Relaxed point defects in SrCaO2 (P4/mmm)

Each is one defect in a periodic cell, named by the atoms that it adds and removes. Nearby atoms may have rearranged, and its site needn't be the most stable one. Unless it was free, the lattice is the bulk crystal's, which may come from another functional.

One Sr vacancy (Ca16O32Sr15, charge -2), loosely relaxed in r2SCAN:
63
Lattice="-7.0676 -7.0676 0 7.0676 -7.0676 0 0 -7.0676 9.986" pbc="T T T"
O -1.762 -8.832 0
Ca -1.697 -12.439 2.376
Ca 1.696 -12.438 2.373
Ca -5.372 -8.764 2.375
Ca 5.373 -8.765 2.375
O -3.531 -10.599 2.487
O -0.002 -10.65 2.48
O 3.536 -10.601 2.487
Ca -1.789 -8.854 2.475
Ca 1.79 -8.859 2.476
O -3.582 -7.066 2.481
O 0.002 -7.064 2.457
O 3.581 -7.068 2.477
Ca -1.789 -5.278 2.475
Ca 1.793 -5.276 2.476
O 0 -3.485 2.48
O 0 -14.135 2.609
O -1.767 -8.835 4.886
O 1.768 -8.835 4.882
Sr 0.001 -7.066 4.931
O -1.767 -5.297 4.887
O 1.77 -5.298 4.885
Sr -0.002 -14.132 5.043
Sr -3.535 -10.599 4.984
Sr 0.001 -10.603 4.987
Sr 3.533 -10.6 4.984
Sr -3.531 -7.066 4.986
Sr 3.534 -7.068 4.985
Sr 0.003 -3.533 4.985
O -1.767 -15.904 5.094
O 1.768 -15.9 5.093
O -1.77 -12.365 5.093
O 1.77 -12.368 5.096
O 0 -7.068 7.365
O -0.004 -17.714 7.49
Ca -1.792 -15.92 7.505
Ca 1.793 -15.929 7.505
O -3.582 -14.129 7.492
O 0.002 -14.137 7.517
O 3.581 -14.137 7.49
Ca -1.784 -12.346 7.505
Ca 1.79 -12.342 7.505
O -3.534 -10.608 7.482
O 3.533 -10.598 7.482
O 0.002 -10.549 7.492
Ca -5.373 -12.434 7.601
Ca 5.372 -12.438 7.6
Ca -1.697 -8.761 7.601
Ca 1.702 -8.76 7.603
Sr 0.003 -17.747 9.977
O 1.764 -15.895 9.983
Sr -3.612 -14.137 9.979
Sr -0.002 -14.134 9.979
Sr 3.614 -14.131 9.974
O -1.764 -12.371 9.984
O 1.762 -12.372 9.984
O -5.228 -12.298 9.982
O 5.234 -12.299 9.981
Sr -3.533 -10.598 9.977
Sr 3.534 -10.603 9.976
Sr -0.001 -10.523 9.978
O -1.834 -8.9 9.982
O 1.836 -8.905 9.982

One Sr vacancy (Ca16O32Sr15, charge -1, atomic moments summing to 0.8 μB), relaxed in r2SCAN:
63
Lattice="-7.0676 -7.0676 0 7.0676 -7.0676 0 0 -7.0676 9.986" pbc="T T T"
Ca -1.704 -12.431 2.443
Ca 1.705 -12.436 2.438
Ca -5.363 -8.763 2.443
Ca 5.365 -8.769 2.438
O -3.535 -10.599 2.485
O 0.003 -10.643 2.48
O 3.533 -10.6 2.483
Ca -1.783 -8.855 2.482
Ca 1.785 -8.85 2.482
O -3.568 -7.066 2.482
O -0.001 -7.065 2.458
O 3.574 -7.067 2.481
Ca -1.783 -5.277 2.482
Ca 1.784 -5.283 2.481
O 0.003 -3.489 2.48
O -0.002 -14.134 2.615
O -1.77 -8.835 4.92
O 1.771 -8.836 4.919
Sr 0.002 -7.067 4.924
O -1.768 -5.299 4.92
O 1.768 -5.297 4.92
Sr 0.002 -14.135 5.048
Sr -3.532 -10.602 4.986
Sr 0 -10.599 4.986
Sr 3.537 -10.601 4.984
Sr -3.535 -7.066 4.987
Sr 3.534 -7.065 4.986
Sr -0.002 -3.532 4.986
O -1.769 -15.902 5.057
O 1.77 -15.905 5.057
O -1.768 -12.365 5.057
O 1.77 -12.363 5.058
O -0.001 -7.064 7.357
O 0.003 -17.713 7.492
Ca -1.781 -15.923 7.495
Ca 1.783 -15.918 7.495
O -3.571 -14.138 7.492
O -0.003 -14.133 7.515
O 3.575 -14.137 7.491
Ca -5.36 -12.436 7.538
Ca 1.788 -12.351 7.495
Ca 5.363 -12.432 7.533
Ca -1.788 -12.348 7.495
O -3.536 -10.598 7.489
O 0.001 -10.562 7.492
O 3.532 -10.598 7.488
Ca -1.699 -8.769 7.538
Ca 1.701 -8.767 7.534
Sr 0.002 -17.723 9.979
O -5.205 -15.981 9.982
O 5.206 -15.98 9.981
O -1.766 -15.908 9.982
O 1.767 -15.91 9.982
Sr -3.575 -14.13 9.98
Sr 0.002 -14.135 9.98
Sr 3.574 -14.137 9.979
O -1.764 -12.361 9.982
O 1.766 -12.359 9.983
O -5.207 -12.288 9.982
O 5.208 -12.29 9.981
Sr -3.532 -10.602 9.979
Sr 3.536 -10.601 9.979
Sr -0.003 -10.544 9.979

One Ca vacancy (Ca15O32Sr16, charge -2), relaxed in r2SCAN:
63
Lattice="-7.0676 -7.0676 0 7.0676 -7.0676 0 0 -7.0676 9.986" pbc="T T T"
Sr 0.042 -14.091 0.04
O -1.76 -12.365 0.007
Sr -3.522 -10.587 0.02
Sr 0.044 -10.64 0.04
Sr 3.492 -10.642 0.043
O -5.298 -8.824 0.007
O 1.768 -8.836 0.013
Sr -0.014 -7.077 0.015
Sr 3.549 -7.076 0.016
Sr -3.573 -7.02 0.041
O -1.771 -5.296 0.009
O 1.767 -5.299 0.026
Sr -0.01 -3.517 0.016
O -0.152 -14.287 2.495
Ca -1.704 -12.363 2.498
O -3.556 -10.623 2.498
O -0.159 -10.447 2.495
O 3.7 -10.444 2.497
Ca 1.764 -8.888 2.497
Ca -5.303 -8.77 2.496
Ca -1.763 -8.832 2.498
Ca 5.306 -8.83 2.499
O -3.378 -7.227 2.495
O 0.029 -7.046 2.493
O 3.51 -7.046 2.495
Ca -1.835 -5.295 2.497
Ca 1.77 -5.298 2.495
O 0.027 -3.558 2.494
Sr 0.044 -14.089 4.947
Sr 3.492 -14.089 4.949
Sr 0.043 -10.641 4.948
O 1.768 -15.893 4.997
O -1.761 -12.366 4.997
O 5.296 -12.366 4.994
Sr -3.52 -10.585 4.976
Sr 3.492 -10.641 4.952
Sr 7.054 -10.586 4.972
O 1.767 -8.838 4.996
Sr -0.011 -7.076 4.971
Sr 3.545 -7.077 4.973
O 1.768 -5.296 4.964
O -1.766 -15.896 5.052
O -1.765 -8.831 5.051
O 1.766 -12.365 5.319
Ca -5.3 -12.363 7.43
O -0.013 -17.652 7.473
Ca -1.767 -15.899 7.492
Ca 1.769 -15.9 7.485
O -3.519 -14.146 7.473
O -0.012 -14.148 7.501
O 3.546 -14.146 7.504
Ca -1.764 -12.366 7.491
Ca 1.766 -12.363 7.544
Ca 5.302 -12.366 7.489
O -3.517 -10.585 7.475
O -0.016 -10.582 7.502
O 3.551 -10.585 7.507
Ca -1.768 -8.827 7.493
Ca 1.769 -8.833 7.491
O -0.011 -7.078 7.472
O -5.301 -12.366 9.653
O -1.766 -15.901 9.931
O -1.768 -8.833 9.932

One interstitial O atom (Ca16O33Sr16, charge -2), relaxed in r2SCAN:
65
Lattice="-7.0676 -7.0676 0 7.0676 -7.0676 0 0 -7.0676 9.986" pbc="T T T"
Sr 0.09 -14.136 0.223
Sr -3.619 -7.067 0.223
O -5.297 -7.067 1.952
Ca -1.88 -12.323 2.463
O -3.535 -10.612 2.481
O 0.002 -10.592 2.481
O 3.534 -10.59 2.482
Ca -1.654 -8.882 2.464
Ca 5.191 -8.88 2.465
Ca 1.766 -8.786 2.473
O 0.188 -7.069 2.466
O 3.349 -7.071 2.466
Ca 1.769 -5.353 2.473
Ca -1.656 -5.255 2.463
O 0.002 -3.547 2.482
O -0.757 -14.134 2.598
Ca 1.768 -12.151 2.551
Ca -5.302 -9.051 2.551
O -2.772 -7.068 2.599
Sr -0.007 -14.137 4.858
Sr -3.526 -7.067 4.857
Sr -0.009 -17.666 5.016
O 1.767 -12.347 4.996
Sr -3.524 -10.6 5.016
Sr -0.011 -10.606 5.017
Sr 3.545 -10.606 5.017
O -5.299 -8.856 4.994
O 1.767 -8.84 4.957
Sr -0.026 -7.069 4.956
Sr 3.557 -7.069 4.957
O 1.766 -5.3 4.956
O -1.788 -12.34 5.06
O 5.323 -12.339 5.062
O -1.747 -8.865 5.062
O 5.28 -8.865 5.06
O -0.01 -17.635 7.467
Ca -1.785 -15.874 7.487
Ca 1.767 -15.885 7.457
O -3.536 -14.135 7.476
O 0.002 -14.135 7.453
O 3.533 -14.135 7.453
Ca -5.3 -12.401 7.486
Ca -1.785 -12.397 7.489
Ca 1.767 -12.384 7.458
Ca 5.319 -12.398 7.489
O -3.522 -10.569 7.467
O -0.012 -10.635 7.468
O 3.546 -10.634 7.468
Ca -1.748 -8.806 7.488
Ca 1.767 -8.801 7.486
O 0.004 -7.068 7.476
O -5.3 -12.252 9.755
O 1.768 -8.951 9.755
Sr 0.004 -17.673 9.936
O -1.764 -15.919 9.948
O 1.767 -15.887 9.931
O -1.765 -12.351 9.949
O 1.768 -12.382 9.933
O 5.3 -12.352 9.948
Sr -3.537 -10.605 9.936
Sr 0.004 -10.596 9.937
Sr 3.531 -10.597 9.936
O -1.768 -8.851 9.948
Sr -0.03 -14.134 9.97
Sr 3.564 -14.134 9.97

One interstitial O atom (Ca16O33Sr16, charge -1, atomic moments summing to 0.9 μB), loosely relaxed in r2SCAN:
65
Lattice="-7.0676 -7.0676 0 7.0676 -7.0676 0 0 -7.0676 9.986" pbc="T T T"
Sr 0.086 -14.135 0.142
Sr -3.618 -7.069 0.142
O -5.301 -7.068 2.313
O -0.567 -14.136 2.493
Ca -1.852 -12.346 2.477
Ca 1.766 -12.024 2.534
O -3.523 -10.655 2.478
O 3.545 -10.551 2.478
O -0.01 -10.55 2.478
Ca -5.299 -9.179 2.533
Ca -1.681 -8.858 2.477
Ca 5.214 -8.859 2.477
Ca 1.768 -8.754 2.481
O -2.967 -7.067 2.492
O 0.115 -7.069 2.472
O 3.42 -7.067 2.472
Ca 1.766 -5.383 2.48
Ca -1.678 -5.278 2.477
O -0.009 -3.585 2.478
Sr 0.049 -14.134 4.837
Sr -3.582 -7.069 4.837
O -1.762 -15.905 5.012
Sr -3.516 -14.136 4.984
O -1.764 -12.366 5.012
O 5.297 -12.366 5.013
O 1.768 -12.295 4.999
Sr -3.513 -10.618 5.015
Sr -0.021 -10.585 5.015
Sr 3.556 -10.584 5.014
Sr 7.047 -10.62 5.016
O -5.301 -8.909 5
O -1.77 -8.837 5.012
O 1.767 -8.832 4.962
Sr -0.017 -7.068 4.984
O 1.767 -5.306 4.962
Ca 1.768 -15.891 7.449
O 0.01 -14.135 7.435
O 3.525 -14.134 7.434
Ca 1.767 -12.379 7.448
O -0.008 -17.656 7.469
Ca -1.77 -15.873 7.48
O -3.538 -14.135 7.495
Ca -5.3 -12.385 7.507
Ca -1.768 -12.397 7.481
Ca 5.305 -12.397 7.481
O -3.524 -10.591 7.469
O -0.008 -10.613 7.469
O 3.543 -10.612 7.468
Ca -1.764 -8.805 7.48
Ca 1.768 -8.818 7.506
O 0.005 -7.068 7.495
O 1.768 -19.34 9.856
Sr -0.014 -17.656 9.933
O -1.774 -15.902 9.939
O -1.776 -12.37 9.939
O 5.309 -12.37 9.938
Sr -3.519 -10.587 9.933
Sr -0.014 -10.616 9.933
Sr 3.549 -10.615 9.932
O 1.767 -8.932 9.855
O -1.757 -8.835 9.938
O 1.767 -15.891 9.953
Sr -0.02 -14.135 9.951
Sr 3.555 -14.136 9.951
O 1.768 -12.381 9.951

One interstitial Sr atom (Ca16O32Sr17, charge +2), loosely relaxed in r2SCAN:
65
Lattice="-7.0676 -7.0676 0 7.0676 -7.0676 0 0 -7.0676 9.986" pbc="T T T"
O 1.768 -12.455 0.434
O -5.3 -8.748 0.431
Sr -5.301 -7.071 2.382
O -0.498 -14.136 2.487
Ca -1.833 -12.37 2.475
Ca 1.768 -11.518 2.513
O -3.473 -10.798 2.478
O -0.057 -10.405 2.476
O 3.592 -10.404 2.476
Ca -5.3 -9.687 2.511
Ca -1.699 -8.833 2.472
Ca 5.234 -8.832 2.473
Ca 1.766 -8.639 2.474
O -3.035 -7.069 2.489
O 0.09 -7.067 2.472
O 3.445 -7.067 2.472
Ca 1.767 -5.494 2.474
Ca -1.701 -5.303 2.474
O -0.06 -3.73 2.477
O 1.768 -12.436 4.573
O -5.3 -8.768 4.572
Sr -3.508 -14.136 4.966
Sr -0.067 -14.134 5.002
Sr -3.507 -10.604 5.003
Sr -0.027 -10.599 5.002
Sr 3.562 -10.6 5.003
Sr 7.042 -10.605 5.003
O 1.768 -8.846 4.977
Sr -3.466 -7.067 5.003
Sr -0.023 -7.068 4.965
O 1.768 -5.291 4.977
O -1.774 -15.922 5.052
O 5.311 -12.35 5.055
O -1.776 -12.349 5.053
O -1.758 -8.853 5.053
Ca -5.3 -12.371 7.339
Ca 1.767 -8.833 7.338
O 0.05 -17.675 7.471
Ca -1.762 -15.903 7.465
O -3.576 -14.136 7.472
O 0.038 -14.136 7.465
O 3.495 -14.136 7.465
Ca -1.761 -12.366 7.466
Ca 5.295 -12.366 7.467
O -3.583 -10.608 7.47
O 0.05 -10.597 7.471
O 3.484 -10.596 7.472
Ca -1.771 -8.836 7.465
O 0.044 -7.068 7.47
Ca 1.767 -15.901 7.572
Ca 1.767 -12.371 7.573
Sr -0.02 -17.672 9.94
O -1.753 -15.922 9.893
Sr -3.435 -14.136 9.909
Sr 6.97 -14.136 9.907
O -1.753 -12.349 9.894
O 5.289 -12.349 9.893
Sr -3.513 -10.604 9.939
Sr -0.018 -10.599 9.941
Sr 3.553 -10.599 9.941
O -1.78 -8.855 9.892
O 1.768 -15.915 9.951
Sr -0.013 -14.136 9.963
Sr 3.548 -14.135 9.963
O 1.768 -12.357 9.952

One interstitial Ca atom (Ca17O32Sr16, charge +2), loosely relaxed in r2SCAN:
65
Lattice="-7.0676 -7.0676 0 7.0676 -7.0676 0 0 -7.0676 9.986" pbc="T T T"
O 1.769 -12.456 0.345
O -5.301 -8.745 0.343
Ca -5.301 -7.067 1.78
O -0.258 -14.136 2.486
Ca -1.806 -12.387 2.475
O -3.513 -10.766 2.503
O -0.019 -10.436 2.503
O 3.554 -10.437 2.504
Ca -1.728 -8.817 2.476
Ca 5.262 -8.819 2.477
Ca 1.766 -8.684 2.478
O -3.275 -7.068 2.486
O 0.028 -7.068 2.468
O 3.506 -7.069 2.468
Ca 1.768 -5.451 2.476
Ca -1.726 -5.317 2.476
O -0.018 -3.698 2.503
Ca 1.767 -11.709 2.666
Ca -5.299 -9.495 2.66
O 1.767 -12.335 4.873
O -5.3 -8.868 4.868
O -1.744 -15.902 5.017
Sr -3.507 -14.136 4.966
Sr 0.007 -14.135 4.971
O -1.746 -12.368 5.016
O 5.28 -12.368 5.016
Sr -3.488 -10.637 5.03
Sr -0.045 -10.566 5.03
Sr 3.579 -10.566 5.03
Sr 7.024 -10.638 5.03
O -1.788 -8.834 5.016
O 1.767 -8.836 4.99
Sr -3.54 -7.067 4.971
Sr -0.026 -7.067 4.966
O 1.768 -5.299 4.989
Ca -1.719 -15.918 7.446
O -3.563 -14.135 7.446
Ca -5.301 -12.386 7.362
Ca -1.718 -12.353 7.446
Ca 5.253 -12.355 7.446
Ca -1.815 -8.851 7.446
Ca 1.769 -8.819 7.363
O 0.03 -7.068 7.446
O 0.027 -17.7 7.49
Ca 1.766 -15.914 7.491
O 0.009 -14.135 7.461
O 3.526 -14.136 7.461
Ca 1.767 -12.358 7.489
O -3.561 -10.632 7.49
O 0.029 -10.572 7.49
O 3.508 -10.573 7.49
Sr -3.33 -14.137 9.809
Sr 6.866 -14.134 9.809
O -1.736 -15.922 9.934
O 1.768 -15.926 9.944
Sr 0.034 -14.137 9.949
Sr 3.5 -14.135 9.949
O -1.735 -12.351 9.933
O 1.767 -12.346 9.943
O 5.27 -12.349 9.933
O -1.797 -8.853 9.934
Sr -0.004 -17.682 9.966
Sr -3.527 -10.614 9.966
Sr -0.005 -10.59 9.965
Sr 3.537 -10.589 9.964

O in place of one Sr atom (Ca16O33Sr15, charge -2), relaxed in r2SCAN:
64
Lattice="-7.0676 -7.0676 0 7.0676 -7.0676 0 0 -7.0676 9.986" pbc="T T T"
O 1.773 -12.357 0.001
Sr -0.012 -10.675 0
Sr -3.524 -10.583 0
O -1.751 -8.813 0.001
O 1.763 -8.828 0
O 6.009 -8.107 0.028
Sr -3.614 -7.076 0
Sr 0.008 -7.053 0
Sr 3.631 -7.047 0
O -1.766 -5.299 0
O 1.774 -5.287 0.001
Sr 0.017 -3.43 0
Ca -1.676 -12.423 2.378
Ca 1.696 -12.433 2.424
Ca -5.358 -8.74 2.381
Ca 5.427 -8.701 2.391
O -3.532 -10.59 2.505
O -0.007 -10.616 2.491
O 3.479 -10.649 2.494
Ca 1.799 -8.857 2.463
Ca -1.787 -8.848 2.472
O -3.554 -7.067 2.493
O 0.006 -7.054 2.451
O 3.601 -7.066 2.475
Ca -1.796 -5.261 2.463
Ca 1.796 -5.264 2.469
O -0.005 -3.46 2.474
O 0.037 -14.094 2.687
O -1.756 -8.818 4.947
O 1.778 -8.823 4.889
Sr 0.012 -7.049 4.906
O -1.761 -5.283 4.887
O 1.779 -5.284 4.876
O -1.755 -15.885 5.047
Sr -3.524 -14.123 4.985
Sr 3.542 -14.122 5
Sr -7.06 -10.588 4.986
Sr -3.524 -10.585 5.002
Sr 0.008 -10.588 4.999
Sr 3.545 -10.584 4.983
O 1.778 -15.891 5.097
Sr 0.012 -14.116 5.081
O -1.762 -12.351 5.1
O 1.78 -12.35 5.111
O 0.033 -7.028 7.303
O -0.006 -17.683 7.495
Ca -1.787 -15.915 7.513
Ca 1.798 -15.925 7.522
O -3.554 -14.134 7.494
O 0.008 -14.123 7.536
O 3.602 -14.131 7.511
Ca -1.797 -12.329 7.522
Ca 1.797 -12.331 7.516
O -3.59 -10.65 7.49
O 3.536 -10.59 7.48
O -0.004 -10.524 7.512
Ca -5.374 -12.434 7.562
Ca 5.389 -12.42 7.606
Ca -1.642 -8.701 7.588
Ca 1.711 -8.741 7.602
O -1.842 -19.309 9.984
Sr 3.407 -17.791 9.984
O -5.182 -15.971 9.985
O -2.09 -9.154 9.977

O in place of one Sr atom (Ca16O33Sr15, charge -4), loosely relaxed in r2SCAN:
64
Lattice="-7.0676 -7.0676 0 7.0676 -7.0676 0 0 -7.0676 9.986" pbc="T T T"
Ca -1.868 -12.295 2.295
Ca 1.876 -12.298 2.296
Ca -5.175 -8.809 2.278
Ca 5.175 -8.807 2.273
O 0.003 -4.09 2.306
O 0 -10.225 2.366
Ca -1.74 -8.795 2.425
Ca 1.74 -8.791 2.426
O -0.001 -7.123 2.424
O -3.55 -7.042 2.426
O 3.555 -7.039 2.427
Ca -1.768 -5.356 2.423
Ca 1.77 -5.358 2.424
O -3.543 -10.563 2.452
O 3.545 -10.563 2.451
O 0.004 -12.974 2.869
O -0.003 -15.71 3.098
Sr 0 -3.384 4.737
Sr 0.002 -10.754 4.787
Sr 0 -14.166 4.862
O -1.747 -8.842 4.909
O 1.752 -8.843 4.903
Sr 0.003 -7.055 4.892
O -1.762 -5.288 4.905
O 1.766 -5.287 4.908
Sr -3.524 -14.128 4.971
Sr -3.54 -10.585 4.986
Sr 3.544 -10.589 4.985
Sr -3.541 -7.06 4.969
O -1.892 -15.895 5.247
O 1.893 -15.894 5.239
O -1.86 -12.347 5.174
O 1.863 -12.348 5.173
O 0.001 -7.058 7.3
O 3.632 -14.118 7.449
O 0.001 -10.577 7.437
O 0.002 -17.679 7.451
Ca -1.759 -15.92 7.481
Ca 1.761 -15.919 7.477
O -3.631 -14.12 7.45
O 0.001 -14.126 7.486
Ca -5.378 -12.399 7.479
Ca 5.381 -12.397 7.479
Ca -1.765 -12.346 7.46
Ca 1.768 -12.344 7.46
O -3.53 -10.601 7.461
O 3.532 -10.601 7.462
Ca -1.681 -8.779 7.484
Ca 1.68 -8.777 7.489
O -1.785 -15.869 9.941
O 1.787 -15.87 9.938
Sr -3.642 -14.117 9.881
Sr 0.002 -14.115 9.939
Sr 3.643 -14.12 9.881
O -1.797 -12.389 9.9
O 1.801 -12.39 9.899
O -5.206 -12.262 9.891
O 5.208 -12.263 9.889
Sr -3.524 -10.588 9.891
Sr 3.528 -10.588 9.893
O -1.841 -8.905 9.888
O 1.844 -8.906 9.889
Sr 0.001 -17.772 9.964
Sr 0.002 -10.505 9.983

O in place of one Sr atom (Ca16O33Sr15, charge -1, atomic moments summing to 0.9 μB), loosely relaxed in r2SCAN:
64
Lattice="-7.0676 -7.0676 0 7.0676 -7.0676 0 0 -7.0676 9.986" pbc="T T T"
O -1.773 -8.832 0.001
O 1.773 -8.835 0
Sr -0.014 -7.075 0
O -1.776 -5.288 0
O 1.766 -5.298 0.002
O 5.189 -5.219 0
O 1.837 -1.869 0.002
O 6.114 -8.006 0.058
Ca 1.693 -12.434 2.409
Ca -1.69 -12.426 2.45
O -3.525 -10.586 2.497
O -0.01 -10.617 2.488
O 3.503 -10.627 2.483
Ca 1.796 -8.86 2.483
Ca -1.783 -8.841 2.483
Ca -5.364 -8.75 2.454
Ca 5.418 -8.71 2.475
O -3.556 -7.07 2.489
O 0.004 -7.059 2.451
O 3.595 -7.071 2.478
Ca -1.795 -5.267 2.482
Ca 1.796 -5.264 2.491
O -0.009 -3.464 2.479
O 0.037 -14.092 2.687
O 1.774 -8.827 4.927
Sr 0.011 -7.049 4.905
O -1.766 -5.288 4.927
O 1.776 -5.285 4.882
O -1.758 -15.887 5.009
Sr -3.532 -14.122 4.991
Sr 3.534 -14.121 4.99
Sr -7.061 -10.595 4.991
Sr -3.529 -10.591 5
Sr 0.009 -10.596 4.989
Sr 3.54 -10.588 4.979
O -1.759 -8.821 4.986
O 1.775 -15.895 5.06
Sr 0.012 -14.116 5.081
O -1.766 -12.355 5.062
O 1.78 -12.351 5.11
O 0.026 -7.035 7.306
O -0.008 -17.687 7.492
Ca -1.782 -15.912 7.503
Ca 1.791 -15.922 7.504
O -3.56 -14.138 7.493
O 0.002 -14.126 7.536
O 3.598 -14.139 7.504
Ca 5.377 -12.426 7.535
Ca -1.8 -12.334 7.505
Ca 1.799 -12.335 7.498
O -3.565 -10.623 7.497
O 3.54 -10.585 7.486
O -0.008 -10.535 7.505
Ca 1.703 -8.755 7.533
Ca -1.659 -8.724 7.493
Ca -5.378 -12.439 7.577
O 1.801 -19.395 9.985
Sr -3.526 -17.653 9.985
Sr -0.007 -17.745 9.983
Sr 3.454 -17.738 9.982
Sr -3.617 -14.134 9.984
Sr 3.559 -14.102 9.984
Sr 0.03 -10.576 9.985
O -1.956 -9.031 9.975

O in place of one Sr atom (Ca16O33Sr15, charge -3, atomic moments summing to 0.9 μB), relaxed in r2SCAN:
64
Lattice="-7.0676 -7.0676 0 7.0676 -7.0676 0 0 -7.0676 9.986" pbc="T T T"
Sr 0.001 -3.399 0.038
Ca -5.103 -8.732 2.239
Ca 5.105 -8.733 2.236
Ca -1.745 -12.311 2.342
Ca 1.748 -12.31 2.342
O 3.526 -10.55 2.444
O -3.524 -10.549 2.443
O 0.002 -10.511 2.434
Ca -1.719 -8.828 2.428
Ca 1.722 -8.828 2.428
O 0.001 -7.188 2.418
O -3.53 -7.018 2.438
O 3.534 -7.018 2.438
Ca -1.806 -5.33 2.429
Ca 1.808 -5.331 2.429
O 0.001 -4.076 2.387
O 0.002 -13.618 2.563
O 0 -15.862 2.993
Sr 0 -3.428 4.809
Sr 0.001 -14.197 4.897
Sr 0.001 -10.601 4.947
O -1.754 -8.81 4.879
O 1.757 -8.81 4.878
Sr 0.002 -7.017 4.89
O -1.776 -5.27 4.926
O 1.779 -5.269 4.925
Sr -3.529 -14.108 4.972
Sr 3.531 -14.108 4.972
Sr -3.53 -10.572 4.971
Sr 3.534 -10.572 4.972
O -1.773 -12.341 5.061
O 1.776 -12.34 5.061
O -1.87 -15.875 5.23
O 1.873 -15.876 5.229
O 0 -7.05 7.304
O 0.002 -17.672 7.442
O -3.512 -10.591 7.444
O 3.512 -10.59 7.445
Ca -1.775 -15.899 7.474
Ca 1.778 -15.897 7.474
O -3.607 -14.091 7.456
O 0.001 -14.1 7.467
O 3.611 -14.091 7.455
Ca -5.38 -12.392 7.494
Ca 5.382 -12.39 7.493
Ca -1.765 -12.328 7.451
Ca 1.767 -12.329 7.451
O 0.002 -10.545 7.47
Ca -1.686 -8.746 7.54
Ca 1.687 -8.744 7.541
Sr 0.001 -17.754 9.924
Sr -3.613 -14.08 9.897
Sr 0.002 -14.094 9.935
Sr 3.615 -14.08 9.897
O -1.776 -12.357 9.901
O 1.779 -12.357 9.901
O 5.214 -12.25 9.92
O -5.211 -12.25 9.92
Sr -3.534 -10.582 9.894
Sr 3.537 -10.582 9.894
O -1.867 -8.879 9.899
O 1.869 -8.879 9.9
O -1.764 -15.868 9.963
O 1.767 -15.868 9.961

O in place of one Ca atom (Ca15O33Sr16, charge -2), loosely relaxed in r2SCAN:
64
Lattice="-7.0676 -7.0676 0 7.0676 -7.0676 0 0 -7.0676 9.986" pbc="T T T"
Sr 0.03 -14.106 0.023
Sr 3.536 -7.093 0.01
Sr -3.596 -7.046 0.028
O 1.748 -5.317 0.04
Sr -0.043 -3.538 0.02
Sr 3.533 -3.536 0.003
O 1.748 -1.783 0.004
Sr 0.056 -10.669 0.069
Sr 3.448 -10.678 0.076
O -0.141 -14.267 2.492
Ca -1.708 -12.361 2.494
O 2.571 -10.845 2.495
O -3.603 -10.645 2.493
O 4.061 -10.605 2.496
O -0.304 -10.499 2.492
Ca -1.828 -8.881 2.496
Ca -5.3 -8.781 2.495
Ca 1.643 -8.759 2.494
Ca 5.371 -8.777 2.497
O -3.395 -7.261 2.493
O -0.016 -7.07 2.491
O 3.466 -7.14 2.493
Ca -1.751 -5.463 2.493
Ca 1.769 -5.283 2.489
O 0.039 -3.574 2.492
Sr 0.057 -10.669 4.916
Sr 3.448 -10.679 4.916
O 1.749 -5.317 4.94
Sr 0.032 -14.104 4.96
Sr 3.47 -14.109 4.957
O -1.778 -12.382 4.99
Sr -3.534 -10.603 4.984
Sr 7.025 -10.605 4.964
O -5.319 -8.852 4.987
O 1.746 -8.829 5.018
O 5.279 -8.849 5.012
Sr -0.036 -7.102 5.007
Sr 3.536 -7.095 4.976
O -1.784 -5.335 5.002
O -1.782 -8.858 5.056
O 1.747 -12.405 5.363
Ca -5.318 -12.374 7.406
O -0.036 -17.673 7.47
Ca -1.787 -15.922 7.483
Ca 1.753 -15.924 7.495
O -3.536 -14.169 7.465
O -0.036 -14.172 7.493
O 3.531 -14.173 7.507
Ca -1.779 -12.383 7.484
Ca 5.287 -12.382 7.488
O -3.537 -10.609 7.491
O -0.037 -10.605 7.501
O 3.531 -10.609 7.486
Ca -1.785 -8.853 7.496
Ca 1.754 -8.858 7.48
O -0.034 -7.106 7.476
Ca 1.75 -12.375 7.56
O -5.318 -12.406 9.606
O -1.782 -15.926 9.92
O 1.746 -15.898 9.961
Sr -0.037 -14.169 9.96
O -1.786 -12.402 9.974
O 5.291 -12.381 9.982
O -1.789 -8.85 9.965

O in place of one Ca atom (Ca15O33Sr16, charge -4), loosely relaxed in r2SCAN:
64
Lattice="-7.0676 -7.0676 0 7.0676 -7.0676 0 0 -7.0676 9.986" pbc="T T T"
O 1.783 -5.319 0.024
Sr 0.002 -3.503 0.017
Sr 0.002 -7.166 0.086
Sr 0.103 -13.965 0.381
Sr 0.096 -10.733 0.418
O 0.021 -12.219 2.418
O 0.031 -14.919 2.542
Ca -2.044 -12.413 2.52
O -3.521 -10.603 2.49
O 3.683 -10.507 2.492
O 0.079 -9.521 2.481
Ca 5.326 -8.979 2.48
Ca -5.186 -8.888 2.486
Ca -1.866 -8.754 2.487
Ca 2.045 -8.829 2.477
O -3.432 -7.178 2.484
O 3.539 -7.084 2.484
O -0.067 -6.716 2.48
Ca -1.847 -5.301 2.49
Ca 1.671 -5.285 2.485
O -0.015 -3.692 2.483
Sr 0.116 -10.763 4.506
Sr 0.088 -14.026 4.703
Sr 0.002 -7.174 4.873
O 1.784 -5.322 4.943
Sr -3.499 -14.176 5.03
Sr 3.493 -14.096 4.966
O -1.811 -12.386 5.026
Sr 3.511 -10.673 4.99
Sr -3.503 -10.6 5.032
O -5.26 -8.857 5.048
O -1.791 -8.857 5.013
O 1.837 -8.858 5.035
O -1.748 -5.321 5.026
Sr 0.001 -3.512 4.951
O -1.764 -15.92 5.054
O 1.812 -12.38 5.333
Ca -5.352 -12.4 7.423
O 0.014 -7.096 7.428
O 0.012 -17.681 7.454
Ca -1.708 -15.923 7.499
Ca 1.741 -15.922 7.496
O -3.502 -14.174 7.47
O 0.01 -14.155 7.509
O 3.578 -14.179 7.482
Ca -1.701 -12.378 7.454
Ca 1.729 -12.377 7.534
Ca 5.376 -12.398 7.51
O -3.478 -10.593 7.47
O 0.009 -10.61 7.504
O 3.558 -10.589 7.492
Ca 1.73 -8.855 7.472
Ca -1.703 -8.85 7.466
O -5.248 -12.369 9.619
O -1.795 -15.919 9.939
O 1.844 -15.916 9.921
Sr 3.581 -14.167 9.927
O -1.746 -12.384 9.92
O 5.252 -12.381 9.886
Sr 3.565 -10.602 9.935
O -5.265 -15.914 9.96
Sr -3.573 -14.093 9.983
Sr -3.556 -10.672 9.972
O -1.756 -8.844 9.958
